Relaxed surfaces of Mn3Fe2Si3 (P63/mcm)

Miller indices refer to the conventional cell with roughly a = 6.8 Å, c = 4.7 Å. A slab's termination, or an adsorbate's site, needn't be the most stable one. Unless it was free, the lattice is the bulk crystal's, which may come from another functional.

A (10-12) slab with O added as an adsorbate (16 Fe, 24 Mn, 1 O and 24 Si atoms, net moment 113.7 μB), relaxed in r2SCAN with the first 32 atoms held:
65
Lattice="6.919 0 0 0 12.8735 0 0 0 22.6058" pbc="T T F"
Si 1.419 4.437 5.94
Si 2.041 10.874 5.94
Mn 6.129 3.555 6.331
Mn 4.25 9.991 6.331
Fe 6.88 6.25 6.427
Fe 3.498 12.687 6.427
Si 4.196 2.102 6.622
Si 6.182 8.538 6.622
Mn 1.767 2.198 6.861
Mn 1.693 8.634 6.861
Fe 3.489 4.322 7.104
Fe 6.89 10.758 7.104
Mn 6.037 0.77 7.396
Si 2.116 6.308 7.407
Mn 4.341 7.206 7.396
Si 1.344 12.744 7.407
Si 5.531 5.212 8.061
Si 4.847 11.649 8.061
Mn 0.868 4.387 8.5
Mn 2.592 10.823 8.5
Fe 3.438 0.698 8.579
Fe 0.022 7.135 8.579
Si 2.782 2.995 8.997
Mn 5.241 2.985 8.963
Si 0.677 9.432 8.997
Mn 5.137 9.421 8.963
Fe 3.46 5.293 9.274
Fe 6.918 11.73 9.274
Mn 0.81 1.667 9.47
Mn 2.65 8.104 9.47
Si 5.509 0.754 9.857
Si 4.87 7.191 9.857
Si 1.408 6.109 10.245
Si 2.054 12.553 10.246
Mn 6.103 5.197 10.64
Mn 4.267 11.623 10.618
Fe 3.455 1.581 10.827
Fe 0.007 8.015 10.824
Si 4.135 3.877 11.144
Mn 1.782 10.322 11.146
Si 6.244 10.306 11.106
Mn 1.66 3.878 11.157
Fe 3.475 6.17 11.521
Fe 6.911 12.595 11.512
Mn 4.322 8.925 11.602
Mn 6.049 2.467 11.66
Si 2.074 8.093 12.041
Si 1.394 1.646 12.067
Si 4.805 0.503 12.578
Mn 0.892 6.095 12.703
Si 5.575 7.007 12.665
Mn 2.577 12.523 12.714
Fe 3.491 2.506 13.01
Fe 0.031 8.979 12.998
Mn 5.227 11.093 13.249
Mn 5.186 4.708 13.31
Si 2.745 4.738 13.451
Si 0.727 11.208 13.507
Fe 6.886 0.608 13.66
Fe 3.42 7.042 13.679
Mn 2.662 9.743 13.784
Mn 0.877 3.237 13.895
Si 4.877 8.855 14.162
Si 5.419 2.309 14.333
O 6.115 3.779 14.821

A (10-12) slab with O added as an adsorbate (16 Fe, 24 Mn, 1 O and 24 Si atoms, net moment 113.3 μB), relaxed in r2SCAN with the first 32 atoms held:
65
Lattice="6.919 0 0 0 12.8735 0 0 0 22.6058" pbc="T T F"
Si 1.419 4.437 5.94
Si 2.041 10.874 5.94
Mn 6.129 3.555 6.331
Mn 4.25 9.991 6.331
Fe 6.88 6.25 6.427
Fe 3.498 12.687 6.427
Si 4.196 2.102 6.622
Si 6.182 8.538 6.622
Mn 1.767 2.198 6.861
Mn 1.693 8.634 6.861
Fe 3.489 4.322 7.104
Fe 6.89 10.758 7.104
Mn 6.037 0.77 7.396
Si 2.116 6.308 7.407
Mn 4.341 7.206 7.396
Si 1.344 12.744 7.407
Si 5.531 5.212 8.061
Si 4.847 11.649 8.061
Mn 0.868 4.387 8.5
Mn 2.592 10.823 8.5
Fe 3.438 0.698 8.579
Fe 0.022 7.135 8.579
Si 2.782 2.995 8.997
Mn 5.241 2.985 8.963
Si 0.677 9.432 8.997
Mn 5.137 9.421 8.963
Fe 3.46 5.293 9.274
Fe 6.918 11.73 9.274
Mn 0.81 1.667 9.47
Mn 2.65 8.104 9.47
Si 5.509 0.754 9.857
Si 4.87 7.191 9.857
Si 2.052 12.552 10.245
Si 1.407 6.115 10.254
Mn 6.11 5.196 10.629
Mn 4.276 11.633 10.625
Fe 3.46 1.576 10.829
Fe 6.916 8.011 10.829
Mn 1.671 3.878 11.144
Si 4.133 3.871 11.109
Mn 1.804 10.322 11.139
Si 6.257 10.299 11.1
Fe 3.47 6.16 11.53
Fe 6.905 12.602 11.523
Mn 6.056 2.482 11.608
Mn 4.314 8.938 11.621
Si 1.393 1.644 12.046
Si 2.064 8.079 12.016
Si 5.555 6.98 12.636
Si 4.807 0.564 12.685
Mn 0.874 6.09 12.733
Mn 2.592 12.517 12.699
Fe 3.44 2.533 13
Fe 0.044 8.959 13.017
Mn 5.169 4.656 13.234
Mn 5.245 11.134 13.199
Si 2.729 4.742 13.45
Si 0.744 11.193 13.469
Fe 0.031 0.603 13.677
Fe 3.382 7.028 13.708
Mn 0.801 3.294 13.781
Mn 2.646 9.733 13.814
Si 4.977 8.927 14.115
Si 5.507 2.422 14.169
O 3.705 8.418 15.062

A (10-12) slab (16 Fe, 24 Mn and 24 Si atoms, net moment 113.6 μB), relaxed in r2SCAN with the first 32 atoms held:
64
Lattice="6.919 0 0 0 12.8735 0 0 0 22.6058" pbc="T T F"
Si 1.419 4.437 5.94
Si 2.041 10.874 5.94
Mn 6.129 3.555 6.331
Mn 4.25 9.991 6.331
Fe 6.88 6.25 6.427
Fe 3.498 12.687 6.427
Si 4.196 2.102 6.622
Si 6.182 8.538 6.622
Mn 1.767 2.198 6.861
Mn 1.693 8.634 6.861
Fe 3.489 4.322 7.104
Fe 6.89 10.758 7.104
Mn 6.037 0.77 7.396
Si 2.116 6.308 7.407
Mn 4.341 7.206 7.396
Si 1.344 12.744 7.407
Si 5.531 5.212 8.061
Si 4.847 11.649 8.061
Mn 0.868 4.387 8.5
Mn 2.592 10.823 8.5
Fe 3.438 0.698 8.579
Fe 0.022 7.135 8.579
Si 2.782 2.995 8.997
Mn 5.241 2.985 8.963
Si 0.677 9.432 8.997
Mn 5.137 9.421 8.963
Fe 3.46 5.293 9.274
Fe 6.918 11.73 9.274
Mn 0.81 1.667 9.47
Mn 2.65 8.104 9.47
Si 5.509 0.754 9.857
Si 4.87 7.191 9.857
Si 1.41 6.115 10.248
Si 2.049 12.552 10.248
Mn 6.11 5.203 10.635
Mn 4.269 11.639 10.636
Fe 3.459 1.576 10.832
Fe 0 8.013 10.832
Mn 1.68 3.884 11.144
Si 4.139 3.874 11.109
Mn 1.78 10.321 11.144
Si 6.24 10.311 11.109
Fe 3.48 6.17 11.526
Fe 6.899 12.606 11.526
Mn 6.051 2.481 11.608
Mn 4.327 8.919 11.608
Si 1.388 1.657 12.045
Si 2.071 8.093 12.044
Si 4.803 0.561 12.701
Mn 0.881 6.097 12.71
Si 5.574 6.997 12.7
Mn 2.578 12.535 12.71
Fe 3.432 2.548 13
Fe 0.028 8.983 13
Mn 5.153 4.671 13.247
Mn 5.226 11.108 13.247
Si 2.724 4.767 13.483
Si 0.736 11.203 13.484
Fe 0.038 0.617 13.679
Fe 3.42 7.055 13.678
Mn 0.791 3.313 13.776
Mn 2.668 9.749 13.775
Si 5.501 2.43 14.167
Si 4.878 8.867 14.167
